Relaxed surfaces of Ba5Si8O21 (C2/c)

Miller indices refer to the conventional cell with roughly a = 32.7 Å, b = 4.7 Å, c = 13.9 Å, beta = 98.1°. A slab's termination, or an adsorbate's site, needn't be the most stable one. Unless it was free, the lattice is the bulk crystal's, which may come from another functional.

A (100) slab (10 Ba, 42 O and 16 Si atoms), relaxed in r2SCAN+rVV10 with the first 36 atoms held:
68
Lattice="4.6706 0 0 0 13.859 0 0 0 31.2675" pbc="T T F"
O 2.283 0.928 11.774
O 2.387 7.857 11.774
Ba 2.394 3.695 12.012
Ba 2.276 10.624 12.012
Si 1.988 0.517 13.332
Si 2.682 7.447 13.332
O 0.405 0.112 13.401
O 4.266 7.041 13.401
O 4.635 4.293 13.521
O 0.035 11.222 13.521
O 1.933 6.022 13.649
O 2.738 12.952 13.649
Si 0.36 5.738 14.031
Si 4.311 12.667 14.031
O 2.337 1.759 14.246
O 2.334 8.688 14.246
Ba 0 2.436 15.634
O 0.188 5.901 15.634
Ba 0 9.366 15.634
O 4.482 12.831 15.634
O 2.334 3.114 17.022
O 2.337 10.044 17.022
Si 0.36 6.064 17.237
Si 4.311 12.994 17.237
O 1.933 5.78 17.618
O 2.738 12.709 17.618
O 0.035 0.58 17.746
O 4.635 7.51 17.746
Si 2.682 4.356 17.936
O 4.266 4.761 17.867
Si 1.988 11.285 17.936
O 0.405 11.69 17.867
Ba 2.276 1.178 19.255
Ba 2.394 8.107 19.255
O 2.387 3.945 19.493
O 2.283 10.875 19.493
O 0.095 2.822 7.99
O 4.575 9.752 7.99
Ba 0.135 5.172 8.719
Ba 4.536 12.101 8.719
O 2.874 1.568 9.373
Si 4.419 2.158 9.379
O 1.797 8.498 9.373
Si 0.251 9.088 9.379
O 0.51 0.723 9.777
O 4.161 7.652 9.777
O 2.334 5.831 9.968
O 2.337 12.76 9.968
Si 2.056 0.461 10.218
Si 2.615 7.391 10.218
O 4.619 3.254 10.567
O 0.051 10.184 10.567
O 0.051 1.618 20.701
O 4.619 8.548 20.701
Si 2.615 4.412 21.049
Si 2.056 11.341 21.049
O 2.334 5.971 21.3
O 2.337 12.901 21.3
O 4.161 4.15 21.491
O 0.51 11.079 21.491
Si 0.251 2.714 21.888
O 1.797 3.305 21.894
Si 4.419 9.644 21.888
O 2.874 10.234 21.894
Ba 0.135 6.63 22.549
Ba 4.536 13.56 22.549
O 4.575 2.051 23.277
O 0.095 8.98 23.277

A (100) slab with H2O added as an adsorbate (20 Ba, 2 H, 85 O and 32 Si atoms), relaxed in r2SCAN+rVV10 with the first 104 atoms held:
139
Lattice="9.3412 0 0 0 13.859 0 0 0 31.2675" pbc="T T F"
O 0.095 2.822 6.74
O 4.766 2.822 6.74
O 4.575 9.752 6.74
O 9.246 9.752 6.74
Ba 0.135 5.172 7.469
Ba 4.805 5.172 7.469
Ba 4.536 12.101 7.469
Ba 9.206 12.101 7.469
O 2.874 1.568 8.123
O 7.544 1.568 8.123
Si 4.419 2.158 8.129
Si 9.09 2.158 8.129
O 1.797 8.498 8.123
O 6.468 8.498 8.123
Si 0.251 9.088 8.129
Si 4.922 9.088 8.129
O 0.51 0.723 8.527
O 5.181 0.723 8.527
O 4.161 7.652 8.527
O 8.831 7.652 8.527
O 2.334 5.831 8.718
O 7.005 5.831 8.718
O 2.337 12.76 8.718
O 7.007 12.76 8.718
Si 2.056 0.461 8.968
Si 6.727 0.461 8.968
Si 2.615 7.391 8.968
Si 7.285 7.391 8.968
O 4.619 3.254 9.317
O 9.29 3.254 9.317
O 0.051 10.184 9.317
O 4.722 10.184 9.317
O 2.283 0.928 10.524
O 6.954 0.928 10.524
O 2.387 7.857 10.524
O 7.058 7.857 10.524
Ba 2.394 3.695 10.762
Ba 7.065 3.695 10.762
Ba 2.276 10.624 10.762
Ba 6.947 10.624 10.762
Si 1.988 0.517 12.082
Si 6.659 0.517 12.082
Si 2.682 7.447 12.082
Si 7.353 7.447 12.082
O 0.405 0.112 12.151
O 5.076 0.112 12.151
O 4.266 7.041 12.151
O 8.936 7.041 12.151
O 4.635 4.293 12.271
O 9.306 4.293 12.271
O 0.035 11.222 12.271
O 4.706 11.222 12.271
O 1.933 6.022 12.399
O 6.603 6.022 12.399
O 2.738 12.952 12.399
O 7.409 12.952 12.399
Si 0.36 5.738 12.781
Si 5.03 5.738 12.781
Si 4.311 12.667 12.781
Si 8.981 12.667 12.781
O 2.337 1.759 12.996
O 7.008 1.759 12.996
O 2.334 8.688 12.996
O 7.004 8.688 12.996
Ba 0 2.436 14.384
Ba 4.671 2.436 14.384
O 0.188 5.901 14.384
O 4.859 5.901 14.384
Ba 0 9.366 14.384
Ba 4.671 9.366 14.384
O 4.482 12.831 14.384
O 9.153 12.831 14.384
O 2.334 3.114 15.772
O 7.004 3.114 15.772
O 2.337 10.044 15.772
O 7.008 10.044 15.772
Si 0.36 6.064 15.987
Si 5.03 6.064 15.987
Si 4.311 12.994 15.987
Si 8.981 12.994 15.987
O 1.933 5.78 16.368
O 6.603 5.78 16.368
O 2.738 12.709 16.368
O 7.409 12.709 16.368
O 0.035 0.58 16.496
O 4.706 0.58 16.496
O 4.635 7.51 16.496
O 9.306 7.51 16.496
O 4.266 4.761 16.617
O 8.936 4.761 16.617
O 0.405 11.69 16.617
O 5.076 11.69 16.617
Si 2.682 4.356 16.686
Si 7.353 4.356 16.686
Si 1.988 11.285 16.686
Si 6.659 11.285 16.686
Ba 2.276 1.178 18.005
Ba 6.947 1.178 18.005
Ba 2.394 8.107 18.005
Ba 7.065 8.107 18.005
O 2.387 3.945 18.243
O 7.058 3.945 18.243
O 2.283 10.875 18.243
O 6.954 10.875 18.243
O 4.709 1.639 19.448
O 0.05 1.675 19.448
O 4.588 8.595 19.491
O 9.291 8.56 19.493
Si 2.611 4.436 19.784
Si 7.255 4.448 19.797
Si 2.037 11.392 19.78
Si 6.735 11.366 19.793
O 2.339 6.003 19.966
O 6.938 6 20.032
O 7.023 12.925 20.032
O 2.313 12.955 20.006
O 4.148 4.172 20.249
O 0.487 11.126 20.202
O 5.183 11.127 20.226
O 8.805 4.208 20.251
Si 4.914 2.735 20.636
Si 0.231 2.772 20.638
O 6.458 3.321 20.64
Si 4.402 9.717 20.647
Si 9.088 9.692 20.638
O 1.771 3.378 20.665
O 2.863 10.331 20.675
O 7.535 10.256 20.655
Ba 0.224 6.634 21.335
Ba 4.698 6.656 21.322
Ba 4.519 13.586 21.294
Ba 9.2 13.618 21.297
O 4.564 2.064 22.022
O 9.223 2.097 22.022
O 0.135 9.106 22.057
O 4.723 9.103 22.072
H 1.631 8.572 22.521
H 3.195 8.531 22.623
O 2.396 7.938 22.651

A (100) slab with H2O added as an adsorbate (20 Ba, 2 H, 85 O and 32 Si atoms), relaxed in r2SCAN+rVV10 with the first 104 atoms held:
139
Lattice="9.3412 0 0 0 13.859 0 0 0 31.2675" pbc="T T F"
O 0.095 2.822 6.74
O 4.766 2.822 6.74
O 4.575 9.752 6.74
O 9.246 9.752 6.74
Ba 0.135 5.172 7.469
Ba 4.805 5.172 7.469
Ba 4.536 12.101 7.469
Ba 9.206 12.101 7.469
O 2.874 1.568 8.123
O 7.544 1.568 8.123
Si 4.419 2.158 8.129
Si 9.09 2.158 8.129
O 1.797 8.498 8.123
O 6.468 8.498 8.123
Si 0.251 9.088 8.129
Si 4.922 9.088 8.129
O 0.51 0.723 8.527
O 5.181 0.723 8.527
O 4.161 7.652 8.527
O 8.831 7.652 8.527
O 2.334 5.831 8.718
O 7.005 5.831 8.718
O 2.337 12.76 8.718
O 7.007 12.76 8.718
Si 2.056 0.461 8.968
Si 6.727 0.461 8.968
Si 2.615 7.391 8.968
Si 7.285 7.391 8.968
O 4.619 3.254 9.317
O 9.29 3.254 9.317
O 0.051 10.184 9.317
O 4.722 10.184 9.317
O 2.283 0.928 10.524
O 6.954 0.928 10.524
O 2.387 7.857 10.524
O 7.058 7.857 10.524
Ba 2.394 3.695 10.762
Ba 7.065 3.695 10.762
Ba 2.276 10.624 10.762
Ba 6.947 10.624 10.762
Si 1.988 0.517 12.082
Si 6.659 0.517 12.082
Si 2.682 7.447 12.082
Si 7.353 7.447 12.082
O 0.405 0.112 12.151
O 5.076 0.112 12.151
O 4.266 7.041 12.151
O 8.936 7.041 12.151
O 4.635 4.293 12.271
O 9.306 4.293 12.271
O 0.035 11.222 12.271
O 4.706 11.222 12.271
O 1.933 6.022 12.399
O 6.603 6.022 12.399
O 2.738 12.952 12.399
O 7.409 12.952 12.399
Si 0.36 5.738 12.781
Si 5.03 5.738 12.781
Si 4.311 12.667 12.781
Si 8.981 12.667 12.781
O 2.337 1.759 12.996
O 7.008 1.759 12.996
O 2.334 8.688 12.996
O 7.004 8.688 12.996
Ba 0 2.436 14.384
Ba 4.671 2.436 14.384
O 0.188 5.901 14.384
O 4.859 5.901 14.384
Ba 0 9.366 14.384
Ba 4.671 9.366 14.384
O 4.482 12.831 14.384
O 9.153 12.831 14.384
O 2.334 3.114 15.772
O 7.004 3.114 15.772
O 2.337 10.044 15.772
O 7.008 10.044 15.772
Si 0.36 6.064 15.987
Si 5.03 6.064 15.987
Si 4.311 12.994 15.987
Si 8.981 12.994 15.987
O 1.933 5.78 16.368
O 6.603 5.78 16.368
O 2.738 12.709 16.368
O 7.409 12.709 16.368
O 0.035 0.58 16.496
O 4.706 0.58 16.496
O 4.635 7.51 16.496
O 9.306 7.51 16.496
O 4.266 4.761 16.617
O 8.936 4.761 16.617
O 0.405 11.69 16.617
O 5.076 11.69 16.617
Si 2.682 4.356 16.686
Si 7.353 4.356 16.686
Si 1.988 11.285 16.686
Si 6.659 11.285 16.686
Ba 2.276 1.178 18.005
Ba 6.947 1.178 18.005
Ba 2.394 8.107 18.005
Ba 7.065 8.107 18.005
O 2.387 3.945 18.243
O 7.058 3.945 18.243
O 2.283 10.875 18.243
O 6.954 10.875 18.243
O 0.035 1.642 19.428
O 4.734 1.633 19.456
O 4.597 8.538 19.457
O 9.291 8.511 19.49
Si 2.6 4.405 19.803
Si 7.292 4.426 19.795
Si 6.709 11.334 19.802
Si 2.047 11.354 19.791
O 7.021 5.994 20.032
O 2.344 12.905 20.043
O 2.307 5.965 20.058
O 6.992 12.884 20.074
O 4.148 4.158 20.245
O 0.48 11.092 20.158
O 5.163 11.062 20.244
O 8.835 4.17 20.251
Si 0.238 2.709 20.632
Si 4.924 2.728 20.644
O 1.79 3.294 20.644
Si 4.387 9.637 20.643
Si 9.086 9.673 20.603
O 2.841 10.229 20.641
O 7.525 10.199 20.624
O 6.459 3.348 20.658
Ba 0.132 6.637 21.288
Ba 4.804 6.619 21.283
Ba 4.527 13.566 21.309
Ba 9.207 13.524 21.396
O 4.579 2.064 22.033
O 9.226 2.062 22.026
O 4.725 8.966 22.032
O 0.149 9.114 22.038
H 0.416 10.516 22.822
O 0.508 11.463 23.175
H 0.631 11.366 24.121

A (100) slab (20 Ba, 84 O and 32 Si atoms), relaxed in r2SCAN+rVV10 with the first 104 atoms held:
136
Lattice="9.3412 0 0 0 13.859 0 0 0 31.2675" pbc="T T F"
O 0.095 2.822 6.74
O 4.766 2.822 6.74
O 4.575 9.752 6.74
O 9.246 9.752 6.74
Ba 0.135 5.172 7.469
Ba 4.805 5.172 7.469
Ba 4.536 12.101 7.469
Ba 9.206 12.101 7.469
O 2.874 1.568 8.123
O 7.544 1.568 8.123
Si 4.419 2.158 8.129
Si 9.09 2.158 8.129
O 1.797 8.498 8.123
O 6.468 8.498 8.123
Si 0.251 9.088 8.129
Si 4.922 9.088 8.129
O 0.51 0.723 8.527
O 5.181 0.723 8.527
O 4.161 7.652 8.527
O 8.831 7.652 8.527
O 2.334 5.831 8.718
O 7.005 5.831 8.718
O 2.337 12.76 8.718
O 7.007 12.76 8.718
Si 2.056 0.461 8.968
Si 6.727 0.461 8.968
Si 2.615 7.391 8.968
Si 7.285 7.391 8.968
O 4.619 3.254 9.317
O 9.29 3.254 9.317
O 0.051 10.184 9.317
O 4.722 10.184 9.317
O 2.283 0.928 10.524
O 6.954 0.928 10.524
O 2.387 7.857 10.524
O 7.058 7.857 10.524
Ba 2.394 3.695 10.762
Ba 7.065 3.695 10.762
Ba 2.276 10.624 10.762
Ba 6.947 10.624 10.762
Si 1.988 0.517 12.082
Si 6.659 0.517 12.082
Si 2.682 7.447 12.082
Si 7.353 7.447 12.082
O 0.405 0.112 12.151
O 5.076 0.112 12.151
O 4.266 7.041 12.151
O 8.936 7.041 12.151
O 4.635 4.293 12.271
O 9.306 4.293 12.271
O 0.035 11.222 12.271
O 4.706 11.222 12.271
O 1.933 6.022 12.399
O 6.603 6.022 12.399
O 2.738 12.952 12.399
O 7.409 12.952 12.399
Si 0.36 5.738 12.781
Si 5.03 5.738 12.781
Si 4.311 12.667 12.781
Si 8.981 12.667 12.781
O 2.337 1.759 12.996
O 7.008 1.759 12.996
O 2.334 8.688 12.996
O 7.004 8.688 12.996
Ba 0 2.436 14.384
Ba 4.671 2.436 14.384
O 0.188 5.901 14.384
O 4.859 5.901 14.384
Ba 0 9.366 14.384
Ba 4.671 9.366 14.384
O 4.482 12.831 14.384
O 9.153 12.831 14.384
O 2.334 3.114 15.772
O 7.004 3.114 15.772
O 2.337 10.044 15.772
O 7.008 10.044 15.772
Si 0.36 6.064 15.987
Si 5.03 6.064 15.987
Si 4.311 12.994 15.987
Si 8.981 12.994 15.987
O 1.933 5.78 16.368
O 6.603 5.78 16.368
O 2.738 12.709 16.368
O 7.409 12.709 16.368
O 0.035 0.58 16.496
O 4.706 0.58 16.496
O 4.635 7.51 16.496
O 9.306 7.51 16.496
O 4.266 4.761 16.617
O 8.936 4.761 16.617
O 0.405 11.69 16.617
O 5.076 11.69 16.617
Si 2.682 4.356 16.686
Si 7.353 4.356 16.686
Si 1.988 11.285 16.686
Si 6.659 11.285 16.686
Ba 2.276 1.178 18.005
Ba 6.947 1.178 18.005
Ba 2.394 8.107 18.005
Ba 7.065 8.107 18.005
O 2.387 3.945 18.243
O 7.058 3.945 18.243
O 2.283 10.875 18.243
O 6.954 10.875 18.243
O 0.046 1.619 19.448
O 4.723 1.62 19.451
O 4.618 8.55 19.451
O 9.283 8.551 19.454
Si 2.611 4.412 19.8
Si 7.285 4.415 19.798
Si 2.056 11.343 19.799
Si 6.723 11.345 19.798
O 2.33 5.972 20.048
O 7.005 5.976 20.045
O 2.337 12.903 20.049
O 7.004 12.905 20.047
O 4.156 4.15 20.244
O 8.83 4.151 20.242
O 0.508 11.084 20.238
O 5.177 11.083 20.237
Si 0.248 2.714 20.636
Si 4.921 2.716 20.639
O 1.794 3.302 20.643
O 6.464 3.314 20.647
Si 4.418 9.647 20.638
Si 9.087 9.65 20.64
O 2.87 10.233 20.643
O 7.542 10.244 20.648
Ba 0.133 6.636 21.296
Ba 4.806 6.634 21.295
Ba 4.535 13.56 21.303
Ba 9.203 13.559 21.301
O 9.241 2.049 22.025
O 4.575 2.05 22.028
O 0.095 8.988 22.029
O 4.766 8.985 22.027
